Relaxed structures from a DFT study of O on N's site next to a vacancy of N in AlN (P63mc)

They can include metastable forms and reference structures, such as a clean host or a free molecule. Learned potentials proposed many of the starting structures, and made any amorphous part.

A periodic cell (Al150N148O), relaxed in r2SCAN:
299
Lattice="15.5355 0 0 -7.7677 13.4541 0 0 0 14.9367" pbc="T T T"
Al 3.104 1.792 -0.001
Al 6.214 1.794 0.002
Al 9.32 1.794 0.003
Al -1.558 4.483 -0.001
Al 1.548 4.481 0.003
Al 4.656 4.479 0.012
Al 7.767 4.482 0.006
Al -0.006 7.174 0.003
Al 3.095 7.17 0.017
Al -1.558 9.867 -0.001
Al 1.545 9.866 0.012
Al -0.001 12.558 0.002
Al 3.103 12.559 0.006
N 0 1.795 1.897
N 3.11 1.797 1.899
N 6.217 1.796 1.903
N 9.322 1.796 1.905
N 12.426 1.795 1.9
N -1.555 4.485 1.9
N 1.552 4.485 1.904
N 4.662 4.485 1.911
N 7.768 4.485 1.906
N 10.874 4.484 1.9
N -3.107 7.176 1.897
N -0.001 7.176 1.904
N 3.104 7.175 1.915
N 6.214 7.177 1.891
N 9.324 7.172 1.885
N -4.652 9.87 1.877
N -1.551 9.868 1.899
N 1.553 9.869 1.911
N 4.661 9.867 1.891
N 7.773 9.871 1.897
N -6.207 12.564 1.877
N -3.103 12.561 1.897
N 0.002 12.559 1.903
N 3.107 12.559 1.906
N 6.212 12.563 1.885
Al 9.341 8.963 2.448
Al 7.771 11.682 2.448
Al 1.556 0.901 2.481
Al 4.663 0.9 2.488
Al 7.769 0.899 2.493
Al 10.875 0.897 2.494
Al 13.981 0.9 2.483
Al -0.001 3.589 2.49
Al 3.107 3.59 2.493
Al 6.216 3.589 2.496
Al 9.32 3.589 2.494
Al 12.427 3.588 2.489
Al -1.554 6.279 2.49
Al 1.552 6.278 2.496
Al 4.664 6.282 2.493
Al 7.766 6.282 2.482
Al 10.876 6.278 2.483
Al -3.103 8.971 2.481
Al 0.001 8.97 2.493
Al 3.111 8.972 2.493
Al 6.21 8.968 2.466
Al -4.657 11.663 2.472
Al -1.55 11.662 2.488
Al 1.555 11.663 2.496
Al 4.662 11.658 2.482
N 9.353 8.962 4.344
N 7.777 11.693 4.344
N 1.56 0.905 4.383
N 4.666 0.902 4.389
N 7.771 0.9 4.394
N 10.877 0.894 4.397
N 13.983 0.9 4.385
N 0.001 3.59 4.39
N 3.111 3.596 4.393
N 6.219 3.595 4.397
N 9.319 3.592 4.397
N 12.428 3.588 4.39
N -1.552 6.28 4.39
N 1.556 6.281 4.395
N 4.673 6.292 4.397
N 7.766 6.29 4.387
N 10.877 6.279 4.385
N -3.098 8.972 4.383
N 0.008 8.971 4.393
N 3.124 8.974 4.397
N 6.238 8.984 4.377
N -4.655 11.664 4.376
N -1.547 11.663 4.389
N 1.561 11.662 4.397
N 4.669 11.654 4.387
Al 7.812 9.893 4.801
Al 0.002 1.796 4.975
Al 3.113 1.801 4.977
Al 6.219 1.8 4.982
Al 9.324 1.797 4.985
Al 12.43 1.795 4.979
Al -1.554 4.486 4.979
Al 1.555 4.487 4.982
Al 4.666 4.495 4.983
Al 7.768 4.498 4.988
Al 10.875 4.487 4.979
Al -3.105 7.178 4.975
Al 0.002 7.177 4.982
Al 3.111 7.179 4.984
Al 6.221 7.197 4.991
Al 9.324 7.177 4.962
Al -4.646 9.872 4.963
Al -1.545 9.869 4.977
Al 1.564 9.867 4.983
Al 4.682 9.863 4.991
Al -6.203 12.568 4.963
Al -3.1 12.562 4.973
Al 0.007 12.56 4.982
Al 3.118 12.552 4.988
Al 6.216 12.56 4.962
O 7.95 9.972 6.624
N 0.001 1.789 6.876
N 3.113 1.799 6.876
N 6.221 1.804 6.882
N 9.327 1.798 6.886
N 12.432 1.79 6.879
N -1.556 4.484 6.879
N 1.552 4.485 6.881
N 4.666 4.501 6.881
N 7.766 4.515 6.894
N 10.872 4.491 6.879
N -3.111 7.18 6.876
N -0.002 7.176 6.881
N 3.107 7.176 6.881
N 6.22 7.235 6.9
N 9.309 7.196 6.865
N 4.714 9.843 6.899
N -4.657 9.873 6.866
N -1.547 9.87 6.876
N 1.569 9.865 6.881
N 3.131 12.542 6.894
N 6.225 12.538 6.865
N -6.208 12.558 6.866
N -3.098 12.563 6.873
N 0.011 12.559 6.882
Al 1.56 0.902 7.466
Al 4.667 0.904 7.468
Al 7.772 0.9 7.472
Al 10.881 0.888 7.473
Al 13.984 0.889 7.465
Al -0.002 3.586 7.468
Al 3.111 3.596 7.47
Al 6.215 3.601 7.474
Al 9.316 3.598 7.473
Al 12.425 3.587 7.468
Al -1.557 6.279 7.468
Al 1.553 6.279 7.474
Al 4.665 6.299 7.479
Al 7.751 6.318 7.498
Al 10.868 6.286 7.465
Al -3.1 8.974 7.466
Al 0.008 8.97 7.47
Al 3.126 8.964 7.479
Al 9.346 8.966 7.466
Al 4.685 11.627 7.498
Al -4.649 11.668 7.463
Al -1.545 11.664 7.468
Al 1.564 11.656 7.474
Al 7.776 11.685 7.466
Al 6.332 9.038 7.557
N 1.558 0.899 9.364
N 4.665 0.902 9.367
N 7.769 0.899 9.37
N 10.878 0.878 9.372
N 13.974 0.88 9.364
N -0.01 3.58 9.367
N 3.099 3.581 9.369
N 6.21 3.593 9.373
N 9.306 3.602 9.372
N 12.419 3.583 9.368
N 4.626 6.249 9.37
N -1.566 6.276 9.367
N 1.538 6.271 9.373
N 7.707 6.344 9.398
N 10.856 6.282 9.364
N -3.104 8.973 9.364
N -0.011 8.967 9.369
N 3.064 8.956 9.37
N 9.362 8.974 9.351
N 4.686 11.576 9.398
N -4.649 11.668 9.361
N -1.548 11.663 9.367
N 1.555 11.656 9.373
N 7.791 11.694 9.351
Al 7.704 9.831 9.758
Al -0.005 1.784 9.953
Al 3.108 1.793 9.958
Al 6.218 1.799 9.96
Al 9.322 1.795 9.957
Al 12.426 1.786 9.957
Al -1.562 4.481 9.956
Al 1.545 4.478 9.959
Al 4.65 4.474 9.965
Al 7.747 4.516 9.964
Al 10.866 4.488 9.957
Al -3.119 7.178 9.953
Al -0.011 7.173 9.959
Al 3.093 7.168 9.968
Al 6.095 7.241 10.04
Al 9.303 7.189 9.961
Al 4.657 9.731 10.04
Al -4.649 9.878 9.96
Al -1.555 9.869 9.958
Al 1.538 9.864 9.965
Al 3.123 12.525 9.964
Al 6.216 12.536 9.961
Al -6.199 12.562 9.96
Al -3.098 12.563 9.956
Al 0.006 12.559 9.96
N 7.728 9.844 11.752
N -0.005 1.789 11.853
N 3.102 1.787 11.858
N 6.213 1.794 11.86
N 9.32 1.794 11.857
N 12.426 1.791 11.857
N -1.56 4.482 11.856
N 1.545 4.478 11.86
N 4.648 4.472 11.866
N 7.764 4.48 11.861
N 10.871 4.485 11.857
N 6.196 7.127 11.932
N -3.115 7.175 11.853
N -0.01 7.173 11.86
N 3.094 7.169 11.872
N 9.312 7.172 11.857
N -4.669 9.868 11.855
N -1.563 9.867 11.858
N 1.535 9.863 11.866
N 4.609 9.876 11.932
N -6.217 12.55 11.855
N -3.107 12.558 11.855
N -0.002 12.558 11.86
N 3.1 12.558 11.861
N 6.206 12.552 11.857
Al 1.547 0.891 12.443
Al 4.659 0.897 12.447
Al 7.767 0.897 12.448
Al 10.871 0.896 12.446
Al 13.979 0.892 12.443
Al -0.007 3.583 12.445
Al 9.317 3.586 12.446
Al 12.423 3.586 12.446
Al -1.563 6.276 12.445
Al 10.868 6.28 12.443
Al -3.116 8.968 12.443
Al 6.187 8.955 12.406
Al 9.29 8.975 12.405
Al 7.756 11.632 12.405
Al -4.661 11.661 12.441
Al -1.555 11.661 12.447
Al 3.097 3.579 12.452
Al 6.209 3.587 12.452
Al 1.54 6.272 12.452
Al 4.636 6.257 12.478
Al 7.764 6.265 12.46
Al -0.013 8.967 12.452
Al 3.075 8.96 12.478
Al 1.55 11.657 12.452
Al 4.647 11.665 12.46
N 1.55 0.897 14.342
N 4.66 0.898 14.348
N 7.767 0.897 14.35
N 10.871 0.897 14.348
N 13.98 0.898 14.343
N -0.005 3.586 14.346
N 9.319 3.586 14.348
N 12.425 3.587 14.347
N -1.559 6.277 14.346
N 10.874 6.278 14.343
N -3.109 8.968 14.342
N 6.212 8.969 14.333
N 9.31 8.973 14.321
N -4.658 11.663 14.338
N -1.554 11.661 14.348
N 7.764 11.65 14.321
N 3.101 3.584 14.352
N 6.211 3.588 14.353
N 1.544 6.274 14.353
N 4.644 6.27 14.371
N 7.77 6.271 14.357
N -0.007 8.968 14.352
N 3.09 8.96 14.371
N 1.551 11.659 14.353
N 4.654 11.668 14.357
Al -0.003 1.793 14.933
Al 12.425 1.793 14.935
Al 10.871 4.484 14.935
Al -3.11 7.175 14.933
Al 6.21 7.174 14.92
Al 9.319 7.176 14.92
Al -4.665 9.867 14.912
Al 4.656 9.864 14.92
Al 7.759 9.862 14.921
Al -6.217 12.555 14.912
Al -3.106 12.559 14.933
Al 6.212 12.556 14.92

A periodic cell (Al150N148O, charge -1, net moment 1 μB), relaxed in r2SCAN:
299
Lattice="15.5355 0 0 -7.7677 13.4541 0 0 0 14.9367" pbc="T T T"
Al 0 1.798 0
Al 3.108 1.806 0.005
Al 6.211 1.8 0.004
Al 9.319 1.795 0.002
Al 12.428 1.794 0.001
Al -1.547 4.485 0
Al 1.56 4.501 0.001
Al 10.873 4.486 0.002
Al -3.097 7.174 0.003
Al 0.036 7.165 0.004
Al 9.314 7.175 0.004
Al 1.581 9.84 0.004
Al -4.658 9.864 0.003
Al -1.538 9.857 0.003
Al 4.65 9.852 0.001
Al 7.757 9.859 0.005
Al 0.006 12.549 0.003
Al -6.214 12.557 0.004
Al -3.104 12.556 0.003
Al 3.11 12.55 0
Al 6.211 12.555 0
N -0.008 1.783 1.899
N 3.11 1.807 1.907
N 6.209 1.811 1.905
N 9.317 1.799 1.9
N 12.424 1.796 1.902
N 1.519 4.435 1.894
N -1.559 4.481 1.901
N 4.64 4.543 1.89
N 7.759 4.49 1.897
N 10.868 4.486 1.9
N -3.092 7.171 1.903
N 0.072 7.151 1.91
N 6.153 7.164 1.89
N 9.304 7.171 1.905
N 1.611 9.816 1.91
N -4.656 9.861 1.904
N -1.528 9.852 1.905
N 4.686 9.921 1.894
N 7.757 9.857 1.907
N 0.011 12.546 1.903
N -6.212 12.556 1.904
N -3.1 12.555 1.904
N 3.107 12.564 1.901
N 6.219 12.569 1.899
Al 4.281 6.497 2.225
Al 1.555 0.904 2.485
Al 4.659 0.905 2.486
Al 7.764 0.899 2.485
Al 10.868 0.899 2.489
Al 13.979 0.898 2.489
Al -0.013 3.574 2.493
Al 3.109 3.631 2.486
Al 6.181 3.634 2.476
Al 9.309 3.595 2.485
Al 12.423 3.592 2.489
Al 1.673 6.226 2.536
Al -1.518 6.276 2.489
Al 7.71 6.284 2.476
Al 10.871 6.281 2.485
Al 0.043 8.944 2.496
Al 3.212 8.891 2.536
Al 6.177 8.946 2.486
Al -3.094 8.965 2.488
Al 9.313 8.966 2.486
Al 1.573 11.63 2.489
Al -4.658 11.658 2.489
Al -1.544 11.651 2.488
Al 4.666 11.678 2.493
Al 7.762 11.655 2.485
N 1.552 0.898 4.389
N 4.659 0.899 4.389
N 7.764 0.902 4.386
N 10.871 0.901 4.39
N 13.978 0.899 4.391
N -0.014 3.572 4.395
N 3.11 3.603 4.401
N 6.209 3.596 4.387
N 9.316 3.591 4.388
N 12.422 3.589 4.39
N -1.567 6.279 4.389
N 7.757 6.279 4.387
N 10.869 6.278 4.386
N -3.109 8.97 4.389
N 0 8.969 4.398
N 6.202 8.959 4.401
N 9.318 8.969 4.389
N -4.661 11.66 4.389
N -1.555 11.661 4.389
N 1.547 11.671 4.389
N 4.667 11.68 4.395
N 7.765 11.661 4.389
N 1.487 6.243 4.458
N 3.104 9.045 4.458
O 4.756 6.223 4.682
Al 3.112 7.172 4.788
Al -0.005 1.789 4.981
Al 3.104 1.797 4.974
Al 6.214 1.796 4.971
Al 9.318 1.796 4.976
Al 12.425 1.795 4.978
Al 4.668 4.443 5.018
Al -1.557 4.486 4.978
Al 1.533 4.471 4.999
Al 7.765 4.486 4.976
Al 10.871 4.486 4.976
Al -3.113 7.175 4.974
Al -0.019 7.175 4.997
Al 6.253 7.19 5.018
Al 9.319 7.175 4.971
Al -4.662 9.866 4.976
Al -1.553 9.866 4.976
Al 1.544 9.883 4.997
Al 4.662 9.891 4.999
Al 7.764 9.867 4.974
Al -6.215 12.557 4.975
Al -3.108 12.558 4.976
Al -0.003 12.562 4.974
Al 3.104 12.559 4.978
Al 6.216 12.564 4.981
N 3.113 7.172 6.806
N -0.003 1.789 6.882
N 3.105 1.786 6.875
N 6.215 1.792 6.874
N 9.319 1.795 6.878
N 12.426 1.795 6.88
N -1.558 4.484 6.879
N 1.549 4.466 6.892
N 4.662 4.461 6.901
N 7.768 4.484 6.876
N 10.872 4.485 6.878
N -3.112 7.176 6.877
N -0.017 7.184 6.893
N 6.235 7.186 6.901
N 9.323 7.175 6.874
N -4.661 9.867 6.878
N -1.561 9.87 6.877
N 1.538 9.877 6.893
N 4.674 9.879 6.892
N 7.774 9.871 6.875
N -6.214 12.557 6.877
N -3.108 12.557 6.878
N -0.003 12.561 6.877
N 3.105 12.561 6.879
N 6.217 12.561 6.882
Al 1.565 6.286 7.419
Al 4.651 6.284 7.429
Al 3.106 8.956 7.419
Al 1.552 0.895 7.468
Al 4.661 0.896 7.465
Al 7.766 0.896 7.468
Al 10.873 0.898 7.469
Al 13.98 0.898 7.472
Al -0.007 3.585 7.471
Al 3.101 3.576 7.473
Al 6.22 3.581 7.475
Al 9.321 3.588 7.468
Al 12.426 3.589 7.469
Al -1.559 6.278 7.47
Al 7.777 6.276 7.475
Al 10.875 6.28 7.468
Al -3.109 8.969 7.467
Al -0.008 8.974 7.47
Al 6.221 8.98 7.473
Al 9.322 8.97 7.465
Al -4.661 11.66 7.467
Al -1.554 11.661 7.467
Al 1.551 11.664 7.47
Al 4.66 11.667 7.471
Al 7.769 11.662 7.468
N 1.553 6.278 9.334
N 4.663 6.277 9.339
N 3.107 8.97 9.334
N 1.553 0.895 9.368
N 4.661 0.895 9.367
N 7.768 0.896 9.369
N 10.873 0.899 9.369
N 13.98 0.898 9.371
N -0.008 3.584 9.367
N 3.104 3.577 9.362
N 6.223 3.581 9.366
N 9.322 3.587 9.369
N 12.425 3.588 9.369
N -1.56 6.275 9.367
N 7.778 6.274 9.366
N 10.875 6.279 9.369
N -3.108 8.969 9.369
N -0.007 8.973 9.364
N 6.221 8.977 9.362
N 9.323 8.969 9.367
N -4.66 11.66 9.369
N -1.554 11.661 9.369
N 1.553 11.667 9.367
N 4.66 11.669 9.367
N 7.769 11.662 9.368
Al 1.552 4.487 9.935
Al 4.66 4.481 9.93
Al 0.002 7.175 9.935
Al 3.106 7.176 9.918
Al 6.217 7.177 9.93
Al 1.555 9.865 9.936
Al 4.658 9.866 9.935
Al 0 1.794 9.96
Al 3.106 1.791 9.959
Al 6.214 1.791 9.961
Al 9.32 1.794 9.96
Al 12.427 1.794 9.96
Al -1.556 4.485 9.96
Al 7.769 4.484 9.961
Al 10.874 4.486 9.96
Al -3.106 7.175 9.962
Al 9.323 7.176 9.961
Al -4.66 9.865 9.96
Al -1.553 9.866 9.961
Al 7.77 9.868 9.959
Al -6.214 12.557 9.961
Al -3.106 12.557 9.96
Al 0.001 12.556 9.962
Al 3.106 12.558 9.96
Al 6.214 12.557 9.96
N 1.553 4.479 11.83
N 4.66 4.471 11.819
N -0.003 7.178 11.832
N 3.108 7.175 11.81
N 6.226 7.182 11.819
N 1.55 9.867 11.832
N 4.665 9.869 11.83
N 0 1.792 11.858
N 3.107 1.789 11.857
N 6.215 1.79 11.859
N 9.32 1.794 11.86
N 12.427 1.794 11.859
N -1.554 4.485 11.858
N 7.767 4.485 11.858
N 10.874 4.486 11.86
N -3.105 7.175 11.862
N 9.324 7.177 11.859
N -4.659 9.866 11.861
N -1.553 9.866 11.86
N 7.772 9.868 11.857
N -6.213 12.556 11.861
N -3.106 12.556 11.861
N 0.001 12.556 11.862
N 3.106 12.557 11.858
N 6.216 12.557 11.858
Al 13.982 0.897 12.449
Al 0.005 3.591 12.444
Al 3.107 3.592 12.434
Al 6.207 3.59 12.444
Al -1.544 6.281 12.449
Al 1.556 6.278 12.41
Al 4.669 6.273 12.382
Al 7.762 6.283 12.444
Al 0.008 8.964 12.441
Al 3.109 8.967 12.41
Al 6.211 8.967 12.434
Al 1.556 11.65 12.449
Al 4.66 11.654 12.444
Al 1.554 0.898 12.452
Al 4.66 0.897 12.452
Al 7.767 0.895 12.453
Al 10.874 0.895 12.45
Al 9.318 3.589 12.451
Al 12.429 3.589 12.45
Al 10.876 6.28 12.453
Al -3.104 8.969 12.452
Al 9.321 8.97 12.452
Al -4.66 11.659 12.451
Al -1.552 11.657 12.452
Al 7.767 11.659 12.452
N 4.702 6.255 14.238
N 10.873 0.896 14.349
N 13.981 0.897 14.347
N 0.002 3.587 14.341
N 3.106 3.589 14.332
N 6.21 3.585 14.342
N 9.318 3.589 14.349
N 12.428 3.589 14.349
N 1.545 6.27 14.284
N 7.767 6.283 14.342
N 0.011 8.963 14.344
N 3.11 8.98 14.284
N 6.212 8.969 14.332
N 4.662 11.659 14.341
N 1.555 0.897 14.351
N 4.659 0.896 14.352
N 7.766 0.893 14.353
N -1.543 6.282 14.352
N 10.877 6.282 14.353
N -3.102 8.969 14.352
N 9.321 8.971 14.352
N 1.556 11.649 14.352
N -4.659 11.659 14.351
N -1.551 11.656 14.352
N 7.769 11.658 14.351
Al 4.652 4.509 14.927
Al 7.758 4.49 14.933
Al 3.134 7.159 14.906
Al 6.189 7.171 14.927
